Relaxed structures from a DFT study of interstitial H near the interface of amorphous HfO2 on monolayer MoS2

They can include metastable forms and reference structures, such as a clean host or a free molecule. Learned potentials proposed many of the starting structures, and made any amorphous part.

A periodic cell (H8Hf46Mo16O96S32), relaxed in r2SCAN+rVV10:
198
Lattice="12.6898 0 0 0 10.9897 0 0 0 19.6023" pbc="T T T"
S 1.401 1.498 1.546
S 7.719 1.502 1.516
S 10.923 1.508 1.535
S 6.136 4.241 1.534
S 9.332 4.223 1.519
S 12.517 4.228 1.528
S 1.412 6.986 1.524
S 7.717 6.986 1.501
S 10.925 6.969 1.48
S 2.997 9.754 1.536
S 9.335 9.765 1.506
S 12.53 9.752 1.491
S 4.548 1.505 1.551
S 2.979 4.242 1.571
S 4.544 7.011 1.566
S 6.137 9.756 1.55
Mo 9.32 6.073 3.043
Mo 10.942 8.811 3.025
Mo 2.973 0.584 3.114
Mo 6.144 0.589 3.098
Mo 9.32 0.596 3.067
Mo 12.497 0.572 3.088
Mo 1.393 3.322 3.118
Mo 4.568 3.33 3.115
Mo 7.737 3.337 3.076
Mo 10.916 3.337 3.093
Mo 2.981 6.078 3.114
Mo 6.149 6.08 3.085
Mo 12.506 6.071 3.067
Mo 1.405 8.821 3.072
Mo 4.567 8.833 3.113
Mo 7.734 8.819 3.058
S 7.734 1.51 4.638
S 10.886 1.498 4.648
S 6.167 4.257 4.648
S 9.321 4.266 4.633
S 1.387 6.995 4.648
S 7.751 6.995 4.618
S 10.898 6.987 4.583
S 9.354 9.704 4.554
S 12.505 9.712 4.61
S 1.365 1.479 4.657
S 4.564 1.497 4.673
S 2.988 4.246 4.682
S 12.492 4.263 4.652
S 4.579 6.994 4.664
S 2.97 9.732 4.661
S 6.174 9.74 4.658
H 9.225 10.249 6.468
H 11.24 7.464 6.97
H 8.079 0.162 7.094
O 2.516 2.075 7.213
O 9.002 10.878 7.202
O 12.123 7.582 7.344
O 11.564 10.705 7.284
O 12.059 2.619 7.366
H 6.284 5.396 7.402
O 6.653 6.291 7.524
O 1.599 4.79 7.605
O 3.614 6.627 7.649
Hf 10.585 1.459 7.672
O 5.347 3.855 7.794
O 4.251 9.798 7.804
O 1.821 9.828 7.91
O 8.952 2.745 8.093
O 5.186 1.064 8.248
Hf 3.096 0.539 8.301
Hf 1.059 2.885 8.343
Hf 3.612 4.72 8.268
O 11.011 5.064 8.264
Hf 12.548 9.401 8.339
Hf 0.096 5.86 8.542
O 7.551 8.972 8.464
Hf 6.679 2.603 8.649
Hf 3.175 8.243 8.608
Hf 5.923 10.173 8.867
O 1.242 7.554 9.055
O 7.5 0.588 9.19
Hf 7.167 7.007 9.237
O 1.005 1.121 9.261
Hf 9.578 4.363 9.437
O 9.074 6.433 9.37
O 10.656 8.805 9.402
O 10.413 0.646 9.488
Hf 9.06 10 9.494
O 2.947 3.191 9.574
O 7.441 4.423 9.557
O 5.268 8.098 9.554
O 0.529 4.264 9.854
O 3.699 5.521 10.162
O 3.128 0.179 10.305
O 0.349 9.751 10.311
O 12.169 6.536 10.448
O 5.956 2.517 10.498
O 11.065 3.151 10.476
O 3.016 8.303 10.73
O 5.745 10.572 10.791
Hf 10.174 7.284 10.929
O 8.403 8.509 10.863
O 8.488 2.612 11.056
O 6.458 6.217 11.086
Hf 0.801 7.996 11.14
Hf 1.111 0.528 11.159
Hf 10.255 1.572 11.321
O 10.209 5.284 11.314
Hf 4.58 6.987 11.266
O 8.823 10.9 11.349
Hf 7.06 1.051 11.457
Hf 2.941 3.972 11.454
Hf 6.833 4.148 11.549
Hf 12.152 4.642 11.586
Hf 3.982 10.185 11.854
O 1.474 5.347 11.96
O 1.756 2.288 12.071
O 11.579 8.262 12.113
O 12.006 0.764 12.199
O 4.875 4.194 12.291
O 1.997 10.213 12.445
O 5.182 8.595 12.488
Hf 8.219 9.266 12.785
O 8.172 4.649 13.042
O 9.241 7.356 12.987
O 1.464 7.855 12.992
O 4.481 0.605 13.068
O 6.807 2.4 13.065
O 3.716 6.522 13.089
O 7.084 10.845 13.201
O 9.764 1.665 13.31
O 12.252 3.549 13.332
O 9.912 9.804 13.537
O 12.146 6.128 13.614
O 2.768 3.985 13.684
Hf 1.758 6.047 13.95
Hf 11.146 0.333 14.133
Hf 1.281 2.574 14.115
Hf 11.028 7.911 14.053
O 5.99 5.927 14.177
Hf 8.497 2.988 14.294
Hf 4.973 7.706 14.322
Hf 4.624 4.426 14.437
Hf 8.019 6.26 14.395
O 7.145 8.292 14.396
Hf 1.567 9.426 14.353
Hf 5.858 0.862 14.464
O 12.221 9.558 14.545
O 1.665 0.516 14.64
O 3.525 9.088 14.815
Hf 11.532 4.757 15.137
O 9.957 6.138 15.131
O 4.758 2.475 15.15
O 12.407 1.742 15.335
O 0.903 4.541 15.287
O 1.348 7.512 15.343
O 3.427 5.829 15.436
O 10.152 3.25 15.459
O 7.767 4.504 15.517
O 7.488 1.762 15.556
O 5.67 10.287 15.693
O 10.151 0.512 15.811
O 9.88 8.69 15.879
O 2.224 2.57 16.09
O 11.959 6.558 16.349
O 5.205 7.775 16.347
O 7.813 6.909 16.478
O 5.252 4.489 16.6
Hf 7.048 8.87 16.587
O 1.61 9.656 16.616
Hf 1.24 0.699 16.693
Hf 3.862 9.496 16.831
Hf 11.188 2.075 17.028
Hf 4.191 2.436 17.104
O 11.799 4.085 17.136
Hf 10.145 7.089 17.096
Hf 0.795 7.717 17.21
O 8.041 10.503 17.181
O 3.301 0.509 17.291
Hf 1.188 3.967 17.264
Hf 7.162 5.052 17.333
O 12.042 0.102 17.4
Hf 3.77 5.977 17.418
Hf 10.227 10.164 17.355
Hf 7.707 1.531 17.523
O 1.589 5.91 17.81
O 3.03 7.899 17.785
O 5.759 1.557 17.935
O 11.586 8.439 17.92
O 0.503 2.2 17.994
O 3.205 3.986 18.035
O 9.717 1.26 18.193
O 7.793 3.42 18.152
O 9.142 5.642 18.221
O 5.616 9.374 18.151
O 8.937 8.483 18.26
O 5.627 6.095 18.508
H 9.518 4.848 18.62
H 5.82 10.223 18.569
H 5.779 6.933 18.964
H 8.809 8.274 19.191

A periodic cell (H17Hf92Mo32O192S64, net moment 1 μB), relaxed in HSE06+D3(BJ):
397
Lattice="12.6898 10.9897 0 -12.6898 10.9897 0 0 0 19.6023" pbc="T T T"
S 1.214 1.422 1.528
S -5.108 6.909 1.535
S -1.919 6.89 1.523
S 1.257 6.893 1.54
S 7.583 6.902 1.525
S -9.848 9.627 1.508
S -0.323 9.659 1.519
S 2.842 9.661 1.539
S 9.173 9.678 1.541
S 4.405 12.399 1.549
S 7.578 12.402 1.534
S -0.331 15.124 1.544
S 5.995 15.14 1.541
S -1.92 17.874 1.509
S 1.252 17.871 1.519
S -0.329 20.65 1.503
S -3.502 4.147 1.55
S -0.329 4.146 1.555
S 2.835 4.141 1.593
S 4.399 6.911 1.566
S -6.694 9.679 1.592
S -3.516 9.674 1.561
S 5.992 9.662 1.556
S -8.276 12.402 1.614
S -5.114 12.394 1.564
S -1.917 12.402 1.574
S 1.248 12.391 1.554
S 10.76 12.415 1.561
S -6.7 15.134 1.561
S -3.5 15.128 1.551
S 2.826 15.131 1.563
S 4.405 17.904 1.564
Mo -1.907 8.727 3.05
Mo -9.92 11.448 3.026
Mo -1.911 19.716 3.031
Mo 1.248 19.706 3.042
Mo -0.35 0.484 3.073
Mo 1.242 3.236 3.116
Mo -1.923 3.25 3.101
Mo -6.688 5.985 3.075
Mo -3.518 5.99 3.064
Mo -0.335 5.987 3.075
Mo 2.832 5.986 3.1
Mo 6.007 5.996 3.077
Mo -8.273 8.737 3.101
Mo -5.108 8.73 3.084
Mo 1.255 8.73 3.063
Mo 4.417 8.742 3.091
Mo 7.582 8.733 3.061
Mo -6.67 11.493 3.149
Mo -3.514 11.492 3.096
Mo -0.33 11.468 3.09
Mo 2.828 11.482 3.094
Mo 5.997 11.487 3.085
Mo 9.163 11.495 3.077
Mo -8.262 14.246 3.14
Mo -5.093 14.236 3.086
Mo -1.915 14.237 3.102
Mo 1.246 14.218 3.102
Mo 4.418 14.226 3.09
Mo 7.585 14.232 3.072
Mo -3.515 16.979 3.057
Mo -0.333 16.969 3.06
Mo 2.829 16.97 3.082
S 1.228 1.376 4.612
S -3.524 4.17 4.617
S -0.341 4.177 4.633
S -5.099 6.898 4.609
S -1.935 6.903 4.589
S 1.247 6.91 4.618
S 4.429 6.911 4.625
S 7.6 6.915 4.599
S -9.883 9.641 4.604
S -3.497 9.619 4.578
S -0.324 9.62 4.589
S 2.826 9.644 4.622
S 9.188 9.624 4.558
S 6.013 9.651 4.624
S -5.075 12.419 4.647
S -1.926 12.393 4.631
S 1.238 12.38 4.629
S 4.417 12.397 4.63
S 7.578 12.408 4.618
S 10.746 12.389 4.622
S 2.841 15.145 4.632
S 6.008 15.15 4.613
S -6.657 15.18 4.628
S -3.509 15.168 4.62
S -0.331 15.166 4.625
S -1.93 17.896 4.575
S 1.246 17.891 4.603
S 4.419 17.883 4.62
S -0.33 20.608 4.566
S 2.825 4.169 4.656
S -6.683 9.628 4.653
S -8.181 12.462 4.783
H -7.453 12.946 5.845
H -3.656 10.127 6.677
H 9.03 10.13 6.668
H -1.419 7.44 6.947
H -1.414 18.429 6.934
H -3.673 3.412 7.135
H -3.678 14.403 7.142
O -10.193 13.029 7.213
O 2.478 13.027 7.216
O -0.624 2.578 7.332
O -0.799 10.673 7.26
O 11.893 10.674 7.256
O 9.152 10.795 7.349
O -0.633 13.571 7.334
O -0.551 18.514 7.346
O -0.551 7.526 7.35
O -3.543 10.798 7.355
H -6.385 16.423 7.448
H 6.295 16.428 7.448
Hf -1.967 12.192 7.545
Hf 10.725 12.194 7.537
O 1.6 4.775 7.615
O -5.967 6.301 7.557
O 6.722 6.3 7.561
O 3.634 6.627 7.648
O 1.59 15.763 7.615
O 3.628 17.617 7.646
O -8.394 9.81 7.821
O 4.297 9.81 7.819
O -7.363 14.863 7.786
O 5.322 14.882 7.802
O -3.744 13.812 7.905
O 8.954 13.813 7.9
O -10.796 9.79 7.952
O 1.895 9.791 7.952
O -7.513 12.088 8.219
Hf 1.046 2.867 8.325
Hf 3.599 4.738 8.288
O -1.685 5.019 8.33
Hf -9.611 11.508 8.313
Hf 3.084 11.516 8.312
O 5.162 12.09 8.254
Hf 1.036 13.855 8.331
Hf 3.59 15.729 8.289
O -1.689 16.008 8.333
Hf -0.04 9.298 8.396
Hf -0.044 20.286 8.392
O -5.133 8.995 8.483
O 7.556 8.996 8.481
Hf 0.095 5.831 8.559
Hf -9.451 8.238 8.625
Hf 3.241 8.24 8.625
Hf 0.092 16.822 8.56
Hf -6.089 13.591 8.671
Hf 6.582 13.59 8.66
Hf -6.718 10.229 8.839
Hf 5.969 10.231 8.841
O 1.28 7.532 9.05
O 1.278 18.522 9.05
O -5.199 11.672 9.25
O 7.491 11.672 9.245
O 1.063 1.127 9.289
Hf -5.489 7.063 9.259
Hf 7.2 7.069 9.261
O 1.049 12.116 9.295
O -3.59 6.435 9.433
O -1.988 8.849 9.401
Hf -3.589 10.065 9.405
Hf 9.1 10.068 9.398
O -2.229 11.71 9.44
O 10.462 11.712 9.434
O -3.592 17.425 9.435
O -1.987 19.839 9.399
O 2.96 3.219 9.582
Hf -3.075 4.412 9.598
O -7.397 8.094 9.564
O 5.293 8.097 9.567
O 2.954 14.206 9.584
O -5.204 15.371 9.566
Hf -3.075 15.404 9.605
O 7.488 15.371 9.563
O 0.547 4.26 9.87
O 0.543 15.253 9.874
O 3.725 5.537 10.176
O 3.716 16.528 10.177
O 0.436 9.719 10.347
O -9.519 11.17 10.315
O 3.164 11.168 10.316
O 0.436 20.713 10.344
O -0.483 6.552 10.444
O -0.484 17.544 10.446
O -6.74 13.529 10.527
O 5.952 13.532 10.525
O -1.586 3.198 10.581
O -1.589 14.189 10.587
O 3.053 8.29 10.742
O 3.053 19.282 10.742
O 8.453 8.546 10.848
O -6.903 10.576 10.771
O 5.787 10.577 10.774
Hf -2.468 7.354 10.932
O -4.236 8.544 10.851
Hf -2.468 18.347 10.932
O -4.141 13.63 11.028
O 8.553 13.632 11.028
O -6.201 6.221 11.073
O 6.49 6.222 11.075
Hf 0.876 7.957 11.169
Hf -11.516 11.518 11.182
Hf 1.171 11.517 11.185
Hf 0.875 18.951 11.168
Hf 4.618 6.988 11.287
O -3.814 10.932 11.312
O 8.877 10.933 11.308
Hf -2.383 12.56 11.322
Hf 10.307 12.56 11.318
Hf 4.617 17.976 11.285
O -2.42 5.349 11.368
Hf -5.587 12.053 11.432
Hf 7.105 12.056 11.426
O -2.421 16.342 11.37
Hf 2.973 3.986 11.462
Hf 2.972 14.974 11.463
Hf -0.481 4.674 11.624
Hf -5.834 15.149 11.563
Hf 6.858 15.149 11.559
Hf -0.482 15.667 11.628
Hf -8.646 10.203 11.858
Hf 4.042 10.206 11.857
O 1.525 5.397 11.96
O 1.523 16.384 11.964
O 1.812 2.297 12.093
O -1.042 8.265 12.118
O 1.809 13.286 12.096
O -1.042 19.259 12.117
O -0.635 0.772 12.186
O -0.638 11.76 12.191
O -7.783 15.222 12.3
O 4.907 15.222 12.299
O -7.471 8.604 12.484
O 5.219 8.607 12.485
O -10.614 10.241 12.474
O 2.076 10.24 12.477
Hf -4.407 9.305 12.763
Hf 8.283 9.306 12.76
O -4.484 4.686 13.038
O -3.395 7.405 12.989
O 1.532 7.879 13.018
O -8.124 11.627 13.039
O 4.562 11.628 13.041
O -5.812 13.421 13.047
O 6.879 13.421 13.044
O -4.484 15.675 13.039
O -3.395 18.396 12.987
O 1.532 18.869 13.017
O 3.78 6.539 13.13
O 3.778 17.527 13.127
O -5.546 10.876 13.177
O 7.145 10.878 13.173
O -2.864 12.688 13.301
O 9.828 12.69 13.298
O -0.358 3.588 13.358
O -0.36 14.577 13.361
O -2.715 9.838 13.52
O 9.975 9.839 13.517
O -0.473 6.16 13.649
O -0.475 17.149 13.648
O 2.807 4.024 13.684
O 2.807 15.012 13.685
Hf 1.805 6.072 13.976
Hf -1.612 7.952 14.05
Hf 1.805 17.061 13.976
Hf -1.613 18.944 14.048
Hf 1.342 2.6 14.134
Hf -1.485 11.353 14.13
Hf 11.206 11.354 14.126
Hf 1.341 13.589 14.136
O -6.643 5.964 14.195
O 6.047 5.965 14.196
Hf -7.652 7.745 14.326
Hf 5.04 7.749 14.326
Hf -4.127 14.018 14.285
Hf 8.563 14.018 14.281
Hf 4.663 4.48 14.447
Hf -4.609 6.298 14.4
O -5.488 8.324 14.386
O 7.204 8.324 14.384
Hf 1.623 9.45 14.373
Hf -6.767 11.894 14.444
Hf 5.924 11.894 14.44
Hf 4.664 15.468 14.444
Hf -4.609 17.288 14.4
Hf 1.623 20.44 14.372
O -0.411 9.596 14.524
O -0.41 20.587 14.522
O -10.967 11.526 14.658
O 1.721 11.526 14.66
O -9.112 9.104 14.828
O 3.578 9.103 14.828
O -2.66 6.193 15.132
O -7.874 13.502 15.14
O 4.816 13.502 15.139
O -2.66 17.181 15.131
Hf -1.093 4.792 15.166
Hf -1.093 15.781 15.168
O -0.22 1.763 15.334
O 0.963 4.561 15.312
O -0.221 12.752 15.338
O 0.963 15.551 15.313
O -2.473 3.285 15.446
O 1.372 7.537 15.362
O -2.474 14.275 15.45
O 1.369 18.527 15.361
O -4.844 4.548 15.514
O 3.46 5.842 15.466
O -5.139 12.788 15.537
O 7.551 12.791 15.535
O -4.846 15.537 15.514
O 3.463 16.834 15.463
O -6.962 10.317 15.663
O 5.729 10.315 15.656
O -2.475 11.531 15.805
O 10.216 11.531 15.8
O -2.7 8.717 15.875
O 9.989 8.716 15.871
O 2.285 2.59 16.098
O 2.284 13.579 16.099
O -0.669 6.528 16.432
O -7.43 7.819 16.353
O 5.262 7.819 16.354
O -0.67 17.516 16.434
O -4.817 6.959 16.481
O 7.873 6.957 16.478
Hf -5.609 8.917 16.575
Hf 7.084 8.917 16.574
O -11.021 9.675 16.628
O 1.669 9.675 16.63
O -7.38 15.514 16.595
O 5.311 15.514 16.593
Hf -11.385 11.709 16.702
Hf 1.305 11.709 16.704
Hf -8.779 9.512 16.838
Hf 3.911 9.511 16.837
Hf -1.435 2.089 17.022
Hf -1.436 13.078 17.026
O -0.827 4.077 17.146
Hf -2.475 7.125 17.113
Hf -8.436 13.443 17.097
Hf 4.255 13.442 17.095
O -0.825 15.065 17.148
Hf -2.476 18.114 17.11
Hf 0.858 7.724 17.237
O -4.585 10.525 17.162
O 8.105 10.529 17.156
Hf 0.857 18.713 17.236
Hf 1.249 3.982 17.28
Hf -5.464 5.085 17.328
Hf -2.396 10.191 17.343
Hf 10.294 10.192 17.339
O -9.33 11.522 17.293
O 3.361 11.521 17.291
Hf 1.25 14.971 17.281
Hf -5.463 16.074 17.328
Hf 3.824 5.986 17.442
O -0.59 11.121 17.404
O 12.099 11.121 17.4
Hf 3.825 16.976 17.439
Hf -4.919 12.548 17.504
Hf 7.772 12.55 17.502
O 1.663 5.918 17.843
O 3.083 7.915 17.791
O 1.663 16.907 17.84
O 3.081 18.903 17.788
O -1.024 8.464 17.925
O -6.865 12.562 17.913
O 5.825 12.559 17.913
O -1.028 19.454 17.922
O 0.573 2.212 17.995
O 3.272 3.994 18.038
O 0.575 13.201 18
O 3.274 14.984 18.035
O -7.024 9.453 18.136
O 5.667 9.465 18.13
O -4.851 14.433 18.133
O 7.837 14.434 18.133
O -3.494 5.666 18.218
O -2.921 12.272 18.179
O 9.769 12.273 18.174
O -3.494 16.656 18.217
O -3.646 8.53 18.271
O 9.035 8.53 18.262
O -7.005 6.095 18.516
O 5.686 6.091 18.518
H -6.841 10.322 18.512
H 5.847 10.341 18.49
H -3.124 4.88 18.625
H -3.123 15.869 18.623
H -6.844 6.872 19.054
H 5.849 6.864 19.063
H -3.74 8.408 19.216
H 8.938 8.416 19.208
